Relaxed structures from a DFT study of the reaction SiCl4(g) → SiCl3* + Cl* (dissociative adsorption) at the two atoms of one dimer (bare Si and bare Si) on otherwise H-covered Si(001)-2×1

They can include metastable forms and reference structures, such as a clean host or a free molecule. Learned potentials proposed many of the starting structures, and made any amorphous part.

A slab (Cl4H46Si113), relaxed in r2SCAN+rVV10 with the first 64 atoms held:
163
Lattice="15.3748 0 0 0 15.3748 0 0 0 27.5" pbc="T T F"
H 1.922 0.789 6
H 5.766 0.789 6
H 9.609 0.789 6
H 13.453 0.789 6
H 1.922 3.055 6
H 5.766 3.055 6
H 9.609 3.055 6
H 13.453 3.055 6
H 1.922 4.633 6
H 5.766 4.633 6
H 9.609 4.633 6
H 13.453 4.633 6
H 1.922 6.899 6
H 5.766 6.899 6
H 9.609 6.899 6
H 13.453 6.899 6
H 1.922 8.476 6
H 5.766 8.476 6
H 9.609 8.476 6
H 13.453 8.476 6
H 1.922 10.742 6
H 5.766 10.742 6
H 9.609 10.742 6
H 13.453 10.742 6
H 1.922 12.32 6
H 5.766 12.32 6
H 9.609 12.32 6
H 13.453 12.32 6
H 1.922 14.586 6
H 5.766 14.586 6
H 9.609 14.586 6
H 13.453 14.586 6
Si 1.922 1.922 6.968
Si 5.766 1.922 6.968
Si 9.609 1.922 6.968
Si 13.453 1.922 6.968
Si 1.922 5.766 6.968
Si 5.766 5.766 6.968
Si 9.609 5.766 6.968
Si 13.453 5.766 6.968
Si 1.922 9.609 6.968
Si 5.766 9.609 6.968
Si 9.609 9.609 6.968
Si 13.453 9.609 6.968
Si 1.922 13.453 6.968
Si 5.766 13.453 6.968
Si 9.609 13.453 6.968
Si 13.453 13.453 6.968
Si 0 1.922 8.327
Si 3.844 1.922 8.327
Si 7.687 1.922 8.327
Si 11.531 1.922 8.327
Si 0 5.766 8.327
Si 3.844 5.766 8.327
Si 7.687 5.766 8.327
Si 11.531 5.766 8.327
Si 0 9.609 8.327
Si 3.844 9.609 8.327
Si 7.687 9.609 8.327
Si 11.531 9.609 8.327
Si 0 13.453 8.327
Si 3.844 13.453 8.327
Si 7.687 13.453 8.327
Si 11.531 13.453 8.327
Si 3.874 0 9.683
Si 7.653 0 9.684
Si 11.562 0 9.684
Si 15.34 0 9.685
Si 3.882 3.845 9.687
Si 7.652 3.843 9.682
Si 11.57 3.841 9.676
Si 15.347 3.843 9.682
Si 3.878 7.687 9.687
Si 7.65 7.687 9.689
Si 11.553 7.687 9.689
Si 15.343 7.687 9.686
Si 3.882 11.529 9.687
Si 7.652 11.531 9.682
Si 11.57 11.534 9.676
Si 15.347 11.532 9.682
Si 9.615 3.831 10.939
Si 9.615 11.543 10.939
Si 1.921 0 10.958
Si 9.607 0 10.958
Si 1.925 3.844 10.958
Si 1.923 7.687 10.961
Si 9.6 7.687 10.975
Si 1.925 11.531 10.958
Si 5.762 0 11.124
Si 13.45 0 11.127
Si 13.455 3.836 11.118
Si 5.769 3.851 11.137
Si 5.763 7.687 11.139
Si 13.446 7.688 11.122
Si 5.769 11.524 11.137
Si 13.455 11.539 11.118
Si 1.92 1.922 12.274
Si 9.605 1.922 12.269
Si 9.579 5.744 12.271
Si 1.925 5.764 12.277
Si 1.924 9.611 12.276
Si 9.579 9.631 12.272
Si 1.921 13.453 12.274
Si 9.605 13.453 12.269
Si 5.761 1.921 12.525
Si 13.45 1.922 12.53
Si 13.46 5.759 12.514
Si 13.46 9.616 12.514
Si 5.762 13.454 12.525
Si 13.45 13.453 12.53
Si 5.773 5.771 12.552
Si 5.774 9.604 12.551
Si 0.107 1.921 13.767
Si 3.732 1.922 13.768
Si 7.792 1.922 13.761
Si 11.415 1.92 13.766
Si 11.435 5.705 13.757
Si 0.106 5.76 13.763
Si 3.732 5.766 13.779
Si 7.805 5.803 13.806
Si 0.106 9.615 13.763
Si 3.732 9.609 13.778
Si 7.805 9.572 13.806
Si 11.435 9.669 13.757
Si 0.108 13.454 13.767
Si 3.732 13.452 13.769
Si 7.792 13.452 13.761
Si 11.415 13.455 13.766
Si 10.489 7.687 14.515
Si 0.716 0 14.987
Si 3.124 0 14.987
Si 8.398 0 14.98
Si 10.805 0 14.985
Si 0.713 3.841 14.988
Si 3.121 3.841 14.993
Si 8.374 3.844 14.99
Si 10.778 3.821 15.003
Si 0.692 7.688 14.976
Si 3.093 7.688 14.983
Si 0.714 11.533 14.989
Si 3.122 11.533 14.993
Si 8.373 11.53 14.99
Si 10.778 11.553 15.004
Si 8.298 7.687 15.162
H 0.178 0 16.38
H 3.658 0 16.382
H 7.861 -0.001 16.373
H 11.342 0 16.378
H 0.173 3.844 16.38
H 3.649 3.83 16.389
H 7.86 3.809 16.391
H 11.334 3.842 16.388
H 0.158 7.687 16.37
H 3.573 7.691 16.391
H 0.174 11.53 16.38
H 3.65 11.543 16.389
H 11.334 11.533 16.388
H 7.858 11.563 16.391
Cl 5.834 6.01 17.556
Cl 5.848 9.341 17.592
Si 5.611 7.664 18.701
Cl 3.758 7.664 19.516
Cl 6.995 7.642 20.174

A slab (Cl4H46Si113), relaxed in r2SCAN+rVV10 with the first 64 atoms held:
163
Lattice="15.3748 0 0 0 15.3748 0 0 0 27.5" pbc="T T F"
H 1.922 0.789 6
H 5.766 0.789 6
H 9.609 0.789 6
H 13.453 0.789 6
H 1.922 3.055 6
H 5.766 3.055 6
H 9.609 3.055 6
H 13.453 3.055 6
H 1.922 4.633 6
H 5.766 4.633 6
H 9.609 4.633 6
H 13.453 4.633 6
H 1.922 6.899 6
H 5.766 6.899 6
H 9.609 6.899 6
H 13.453 6.899 6
H 1.922 8.476 6
H 5.766 8.476 6
H 9.609 8.476 6
H 13.453 8.476 6
H 1.922 10.742 6
H 5.766 10.742 6
H 9.609 10.742 6
H 13.453 10.742 6
H 1.922 12.32 6
H 5.766 12.32 6
H 9.609 12.32 6
H 13.453 12.32 6
H 1.922 14.586 6
H 5.766 14.586 6
H 9.609 14.586 6
H 13.453 14.586 6
Si 1.922 1.922 6.968
Si 5.766 1.922 6.968
Si 9.609 1.922 6.968
Si 13.453 1.922 6.968
Si 1.922 5.766 6.968
Si 5.766 5.766 6.968
Si 9.609 5.766 6.968
Si 13.453 5.766 6.968
Si 1.922 9.609 6.968
Si 5.766 9.609 6.968
Si 9.609 9.609 6.968
Si 13.453 9.609 6.968
Si 1.922 13.453 6.968
Si 5.766 13.453 6.968
Si 9.609 13.453 6.968
Si 13.453 13.453 6.968
Si 0 1.922 8.327
Si 3.844 1.922 8.327
Si 7.687 1.922 8.327
Si 11.531 1.922 8.327
Si 0 5.766 8.327
Si 3.844 5.766 8.327
Si 7.687 5.766 8.327
Si 11.531 5.766 8.327
Si 0 9.609 8.327
Si 3.844 9.609 8.327
Si 7.687 9.609 8.327
Si 11.531 9.609 8.327
Si 0 13.453 8.327
Si 3.844 13.453 8.327
Si 7.687 13.453 8.327
Si 11.531 13.453 8.327
Si 3.874 0 9.683
Si 7.653 0 9.684
Si 11.562 0 9.684
Si 15.34 0 9.685
Si 3.882 3.845 9.687
Si 7.652 3.844 9.683
Si 11.57 3.84 9.675
Si 15.347 3.843 9.683
Si 3.878 7.687 9.687
Si 7.65 7.687 9.689
Si 11.553 7.687 9.689
Si 15.343 7.687 9.686
Si 3.882 11.53 9.687
Si 7.652 11.531 9.682
Si 11.57 11.534 9.675
Si 15.347 11.532 9.682
Si 9.616 3.832 10.939
Si 9.616 11.543 10.939
Si 1.921 0 10.958
Si 9.608 0 10.958
Si 1.926 3.845 10.959
Si 1.923 7.687 10.962
Si 9.6 7.687 10.974
Si 1.925 11.531 10.958
Si 5.762 0 11.123
Si 13.45 0 11.127
Si 13.455 3.836 11.118
Si 5.768 3.851 11.137
Si 5.762 7.687 11.139
Si 13.446 7.687 11.122
Si 5.768 11.524 11.136
Si 13.455 11.538 11.118
Si 1.92 1.922 12.274
Si 9.606 1.922 12.269
Si 9.58 5.744 12.271
Si 1.925 5.765 12.278
Si 1.924 9.611 12.276
Si 9.58 9.63 12.27
Si 1.921 13.453 12.274
Si 9.606 13.452 12.269
Si 5.762 1.921 12.525
Si 13.45 1.922 12.53
Si 13.46 5.759 12.514
Si 13.459 9.616 12.514
Si 5.762 13.453 12.525
Si 13.45 13.453 12.53
Si 5.773 5.771 12.552
Si 5.772 9.603 12.551
Si 0.108 1.921 13.767
Si 3.732 1.922 13.767
Si 7.792 1.923 13.762
Si 11.415 1.921 13.767
Si 11.435 5.706 13.757
Si 0.106 5.76 13.764
Si 3.732 5.769 13.783
Si 7.805 5.801 13.804
Si 0.105 9.615 13.762
Si 3.731 9.607 13.78
Si 7.804 9.573 13.802
Si 11.434 9.668 13.757
Si 0.108 13.454 13.767
Si 3.732 13.452 13.769
Si 7.792 13.452 13.76
Si 11.415 13.455 13.767
Si 10.489 7.687 14.518
Si 0.716 0 14.988
Si 3.124 0 14.987
Si 8.398 0 14.98
Si 10.805 0 14.985
Si 0.714 3.841 14.989
Si 3.122 3.84 14.991
Si 8.374 3.844 14.991
Si 10.778 3.822 15.004
Si 0.691 7.688 14.976
Si 3.092 7.689 14.992
Si 0.714 11.533 14.988
Si 3.122 11.532 14.992
Si 8.373 11.53 14.989
Si 10.777 11.552 15.003
Si 8.295 7.688 15.156
H 0.179 -0.001 16.381
H 3.659 0 16.381
H 11.341 0 16.379
H 0.174 3.843 16.381
H 3.649 3.825 16.387
H 7.863 3.81 16.393
H 11.331 3.845 16.389
H 0.152 7.69 16.369
H 3.569 7.695 16.401
H 0.173 11.529 16.38
H 3.651 11.541 16.388
H 11.331 11.529 16.389
H 7.858 11.566 16.39
H 7.861 15.373 16.373
Cl 5.793 5.989 17.517
Cl 5.846 9.318 17.599
Si 6.191 7.621 18.65
Cl 8.116 7.57 19.262
Cl 4.969 7.603 20.263
